Relaxed structures: I-42d MgGeAs2(110) on I4/mmm Nd2O2Te(101)

3 cells of MgGeAs2(110) on 5 of Nd2O2Te(101), with [1-1-1] along [1-1-1]; the film is strained by +1.3% and −3.6% in the plane and +0.9% along its normal. The learned potential PET-MAD placed the film on the substrate, for up to three pairs of terminations. DFT then relaxed up to 6 Å on each side of the interface, with the rest of the substrate held and the rest of the film rigid, and the same atoms of each slab alone.

The interface (66 As, 33 Ge, 33 Mg, 50 Nd, 50 O and 25 Te atoms), relaxed in r2SCAN+rVV10:
257
Lattice="2.0228 6.7419 0 -18.2052 6.7419 0 0 0 56" pbc="T T F"
Nd 0 0.421 6.773
Nd -14.159 7.163 6.773
Nd -10.114 7.163 6.773
Nd -6.068 7.163 6.773
Nd -2.023 7.163 6.773
O -2.023 1.435 6.912
O -16.182 8.177 6.912
O -12.137 8.177 6.912
O -8.091 8.177 6.912
O -4.045 8.177 6.912
Te -12.136 4.731 7.853
Te -8.091 4.731 7.853
Te -4.045 4.731 7.853
Te 0 4.731 7.853
Te -14.159 11.473 7.853
O 0.001 1.111 8.895
O -14.159 7.853 8.895
O -10.113 7.853 8.895
O -6.068 7.853 8.895
O -2.022 7.853 8.895
Nd -6.068 2.293 9.168
Nd -2.023 2.293 9.168
Nd -16.182 9.035 9.168
Nd -12.137 9.035 9.168
Nd -8.091 9.035 9.168
Nd -14.16 6.123 10.537
Nd -10.114 6.123 10.537
Nd -6.069 6.123 10.537
Nd -2.023 6.123 10.537
Nd -16.183 12.864 10.537
O -16.182 7.309 10.845
O -12.137 7.309 10.845
O -8.091 7.309 10.845
O -4.045 7.309 10.845
O 0 7.309 10.845
Te -8.091 3.642 11.863
Te -4.046 3.642 11.863
Te 0 3.641 11.863
Te -14.16 10.383 11.863
Te -10.114 10.383 11.863
O -14.16 6.709 12.828
O -10.114 6.709 12.828
O -6.068 6.709 12.828
O -2.023 6.709 12.828
O -16.182 13.451 12.828
Nd -2.023 1.079 13.177
Nd -16.182 7.82 13.177
Nd -12.137 7.82 13.177
Nd -8.091 7.82 13.177
Nd -4.046 7.82 13.177
Nd -10.114 4.99 14.408
Nd -6.068 4.99 14.408
Nd -2.023 4.99 14.408
Nd -16.182 11.732 14.408
Nd -12.137 11.732 14.408
O -16.182 6.102 14.757
O -12.137 6.102 14.757
O -8.091 6.102 14.757
O -4.046 6.102 14.757
O 0 6.102 14.757
Te -4.046 2.428 15.722
Te 0 2.428 15.722
Te -14.16 9.169 15.722
Te -10.114 9.169 15.722
Te -6.068 9.169 15.722
O -14.16 5.495 16.687
O -10.114 5.495 16.687
O -6.068 5.495 16.687
O -2.023 5.495 16.687
O -16.182 12.237 16.687
Nd -16.182 6.607 17.036
Nd -12.137 6.607 17.036
Nd -8.091 6.607 17.036
Nd -4.046 6.607 17.036
Nd 0 6.607 17.036
Nd -10.114 3.777 18.267
Nd -6.068 3.777 18.267
Nd -2.023 3.777 18.267
Nd -16.182 10.519 18.267
Nd -12.137 10.519 18.267
O -12.137 4.888 18.616
O -8.091 4.888 18.616
O -4.046 4.888 18.616
O 0 4.888 18.616
O -14.16 11.63 18.616
Te 0 1.214 19.581
Te -14.16 7.956 19.581
Te -10.114 7.956 19.581
Te -6.068 7.956 19.581
Te -2.023 7.956 19.581
O -6.073 4.28 20.534
O -12.14 11.013 20.533
O -10.123 4.33 20.573
O -2.033 4.27 20.551
O -16.193 11.078 20.564
Nd -8.06 5.442 20.832
Nd -14.137 12.183 20.836
Nd -12.168 5.419 20.856
Nd -4.059 5.437 20.872
Nd -0.046 5.41 20.855
Nd -6.09 2.611 22.227
Nd -16.18 9.374 22.232
Nd -2.048 2.64 22.297
Nd -12.166 9.369 22.27
Nd -8.097 9.392 22.279
O -8.114 3.776 22.426
O -14.172 10.525 22.437
O -4.06 3.749 22.477
O -0.007 3.745 22.473
O -10.133 10.489 22.478
Te -14.21 6.83 23.268
Te -6.085 6.833 23.363
Te -2.001 6.829 23.371
Te -10.261 7.042 24.137
Te 0.005 0.287 24.246
O -6.099 3.382 24.379
O -16.151 10.139 24.369
O -12.192 10.14 24.424
O -8.092 10.22 24.427
O -2.074 3.424 24.452
Nd -4.081 4.418 24.636
Nd -8.086 4.465 24.574
Nd -14.185 11.17 24.605
Nd 0.01 4.39 24.666
Nd -10.169 11.164 24.652
As -1.597 6.185 26.779
As -14.684 6.289 26.808
Mg -17.218 7.307 26.941
As -7.933 6.385 27.079
Mg -10.4 7.266 27.071
As -5.736 3.255 27.4
As 0.789 3.199 27.457
As -10.52 9.888 27.481
Mg -3.746 7.382 27.587
Ge -12.591 10.998 27.937
Ge -1.318 4.212 28.022
Ge -7.835 4.281 28.002
Mg -0.487 6.907 29.22
As -14.044 9.639 29.248
Mg -13.985 7.001 29.307
As -2.604 2.796 29.41
As -11.482 6.295 29.433
As -7.212 9.693 29.367
As -16.166 13.047 29.379
Mg -7.215 7.083 29.475
Ge -16.247 10.605 29.458
Ge -9.453 10.598 29.51
Ge -4.788 3.766 29.574
As -4.797 6.212 29.642
As -17.272 9.638 31.449
As -5.87 2.845 31.52
Ge -17.308 7.19 31.5
Ge -10.582 7.203 31.519
As -10.557 9.645 31.463
Mg -12.984 10.507 31.532
Mg -8.232 3.805 31.618
Mg -1.474 3.764 31.584
As -15.03 6.392 31.645
As -1.493 6.388 31.639
Ge -3.761 7.163 31.594
As -8.317 6.401 31.695
As -11.646 6.385 33.566
As -4.903 6.385 33.566
As 1.839 6.385 33.566
Mg -4.846 3.792 33.67
Ge -13.914 7.159 33.689
Ge -7.171 7.159 33.689
Ge -0.429 7.159 33.689
Mg -16.308 10.534 33.67
Mg -9.566 10.534 33.67
As -2.462 2.851 33.787
As -13.924 9.593 33.787
As -7.181 9.593 33.787
As -14.936 6.223 35.688
As -8.193 6.223 35.688
As -1.45 6.223 35.688
Ge -8.184 3.788 35.787
Ge -1.442 3.788 35.787
Mg -17.321 7.162 35.806
Mg -10.578 7.162 35.806
Mg -3.836 7.162 35.806
Ge -12.904 10.53 35.787
As -5.914 3.015 35.91
As 0.829 3.015 35.91
As -10.634 9.757 35.91
As -2.543 3.014 37.807
As -14.006 9.756 37.807
As -7.263 9.756 37.807
Ge -4.811 3.788 37.93
Mg -13.948 7.163 37.911
Mg -7.206 7.163 37.911
Mg -0.463 7.163 37.911
Ge -16.274 10.53 37.93
Ge -9.531 10.53 37.93
As -11.564 6.223 38.028
As -4.821 6.222 38.028
As -16.284 12.964 38.028
As -5.833 2.852 39.929
As -17.296 9.594 39.929
As -10.553 9.594 39.929
Mg -8.218 3.791 40.047
Mg -1.476 3.791 40.047
Ge -17.287 7.159 40.028
Ge -10.544 7.159 40.028
Ge -3.802 7.159 40.028
Mg -12.938 10.533 40.047
As -15.017 6.386 40.151
As -8.274 6.386 40.151
As -1.531 6.386 40.151
As -11.646 6.385 42.048
As -4.903 6.385 42.048
As 1.839 6.385 42.048
Mg -4.846 3.792 42.152
Ge -13.914 7.159 42.171
Ge -7.171 7.159 42.171
Ge -0.429 7.159 42.171
Mg -16.308 10.534 42.152
Mg -9.566 10.534 42.152
As -2.462 2.851 42.269
As -13.924 9.593 42.269
As -7.181 9.593 42.269
As -14.926 6.232 44.202
As -8.183 6.232 44.202
As -1.441 6.232 44.202
Ge -8.168 3.788 44.253
Ge -1.425 3.788 44.253
Mg -17.33 7.182 44.28
Mg -10.588 7.182 44.28
Mg -3.845 7.182 44.28
Ge -12.888 10.53 44.253
As -5.889 3.038 44.399
As 0.854 3.038 44.399
As -10.609 9.78 44.399
As -2.543 2.99 46.242
As -14.006 9.732 46.242
As -7.263 9.732 46.242
Ge -4.791 3.831 46.438
Ge -16.254 10.573 46.438
Ge -9.511 10.573 46.438
As -11.587 6.273 46.533
As -4.845 6.273 46.533
Mg -14.005 7.136 46.524
Mg -7.262 7.136 46.524
Mg -0.519 7.136 46.524
As -16.307 13.015 46.533
Ge -16.8 7.321 48.062
Ge -10.058 7.321 48.062
Ge -3.315 7.321 48.062
Mg -7.937 4.027 48.169
Mg -1.195 4.027 48.169
Mg -12.657 10.769 48.169
As -5.577 2.934 48.567
As -17.04 9.676 48.567
As -10.297 9.676 48.567
As -14.87 6.474 48.955
As -8.127 6.474 48.955
As -1.385 6.474 48.955

The strained slab of I-42d MgGeAs2(110) alone (66 As, 33 Ge and 33 Mg atoms), relaxed in r2SCAN+rVV10:
132
Lattice="2.0228 6.7419 0 -18.2052 6.7419 0 0 0 35.84" pbc="T T F"
As -14.87 6.242 6.883
As -8.128 6.243 6.883
As -1.385 6.242 6.882
As -5.837 3.132 7.278
As 0.906 3.132 7.279
As -10.555 9.875 7.278
Ge -7.979 4.122 7.749
Ge -1.237 4.121 7.749
Mg -17.123 7.25 7.663
Mg -10.381 7.252 7.663
Mg -3.639 7.25 7.663
Ge -12.698 10.863 7.749
As -2.573 2.864 9.283
Mg -14.057 6.978 9.302
Mg -7.314 6.978 9.302
Mg -0.572 6.977 9.302
As -14.035 9.607 9.283
As -7.292 9.607 9.283
Ge -4.848 3.678 9.423
Ge -16.31 10.42 9.424
Ge -9.567 10.421 9.424
As -11.654 6.116 9.593
As -4.911 6.115 9.593
As 1.831 6.115 9.593
As -5.888 2.764 11.434
As -17.351 9.505 11.434
As -10.608 9.506 11.434
Mg -8.288 3.682 11.567
Mg -1.545 3.682 11.567
As -15.085 6.302 11.636
As -8.343 6.302 11.636
As -1.6 6.302 11.636
Ge -17.362 7.071 11.564
Ge -10.62 7.071 11.564
Ge -3.877 7.071 11.564
Mg -13.007 10.424 11.567
As -11.726 6.282 13.56
As -4.983 6.282 13.56
As 1.759 6.282 13.56
Mg -4.926 3.689 13.664
Ge -13.994 7.056 13.683
Ge -7.251 7.056 13.683
Ge -0.509 7.056 13.683
Mg -16.388 10.431 13.664
Mg -9.646 10.431 13.664
As -2.542 2.749 13.781
As -14.004 9.491 13.781
As -7.261 9.49 13.781
As -15.016 6.12 15.682
As -8.273 6.12 15.682
As -1.53 6.12 15.682
Ge -8.265 3.685 15.781
Ge -1.522 3.685 15.781
Mg -17.401 7.059 15.8
Mg -10.658 7.059 15.8
Mg -3.916 7.059 15.8
Ge -12.985 10.427 15.781
As -5.994 2.912 15.905
As 0.749 2.912 15.905
As -10.714 9.654 15.905
As -2.623 2.911 17.801
As -14.086 9.653 17.801
As -7.343 9.653 17.801
Ge -4.891 3.685 17.924
Mg -14.028 7.06 17.905
Mg -7.286 7.06 17.905
Mg -0.543 7.06 17.905
Ge -16.354 10.427 17.924
Ge -9.611 10.427 17.924
As -11.644 6.12 18.022
As -4.902 6.12 18.022
As -16.364 12.861 18.022
As -5.913 2.749 19.923
As -17.376 9.491 19.923
As -10.633 9.491 19.923
Mg -8.299 3.688 20.041
Mg -1.556 3.688 20.041
Ge -17.367 7.056 20.022
Ge -10.625 7.056 20.022
Ge -3.882 7.056 20.022
Mg -13.018 10.43 20.041
As -15.097 6.283 20.145
As -8.354 6.283 20.145
As -1.611 6.283 20.145
As -11.726 6.282 22.042
As -4.983 6.282 22.042
As 1.759 6.282 22.042
Mg -4.926 3.689 22.146
Mg -16.388 10.431 22.146
Mg -9.646 10.431 22.146
Ge -13.994 7.056 22.165
Ge -7.251 7.056 22.165
Ge -0.509 7.056 22.165
As -2.542 2.749 22.263
As -14.004 9.491 22.263
As -7.261 9.49 22.263
Ge -8.248 3.685 24.247
Ge -1.505 3.685 24.247
As -15.006 6.129 24.196
As -8.263 6.129 24.196
As -1.521 6.129 24.196
Ge -12.968 10.427 24.247
Mg -17.41 7.079 24.274
Mg -10.668 7.079 24.274
Mg -3.925 7.079 24.274
As -5.969 2.935 24.393
As 0.773 2.935 24.393
As -10.689 9.677 24.393
As -2.623 2.887 26.236
As -14.086 9.629 26.236
As -7.343 9.629 26.236
Ge -4.871 3.728 26.432
Ge -16.334 10.47 26.432
Ge -9.591 10.47 26.432
As -11.668 6.17 26.528
As -4.925 6.17 26.528
As 1.818 6.17 26.528
Mg -14.085 7.034 26.518
Mg -7.342 7.034 26.518
Mg -0.6 7.034 26.518
Ge -16.881 7.218 28.056
Ge -10.138 7.218 28.056
Ge -3.395 7.218 28.056
Mg -8.018 3.924 28.163
Mg -1.275 3.924 28.163
Mg -12.737 10.666 28.163
As -5.657 2.831 28.562
As -17.12 9.573 28.562
As -10.377 9.573 28.562
As -14.95 6.371 28.949
As -8.208 6.371 28.949
As -1.465 6.371 28.949
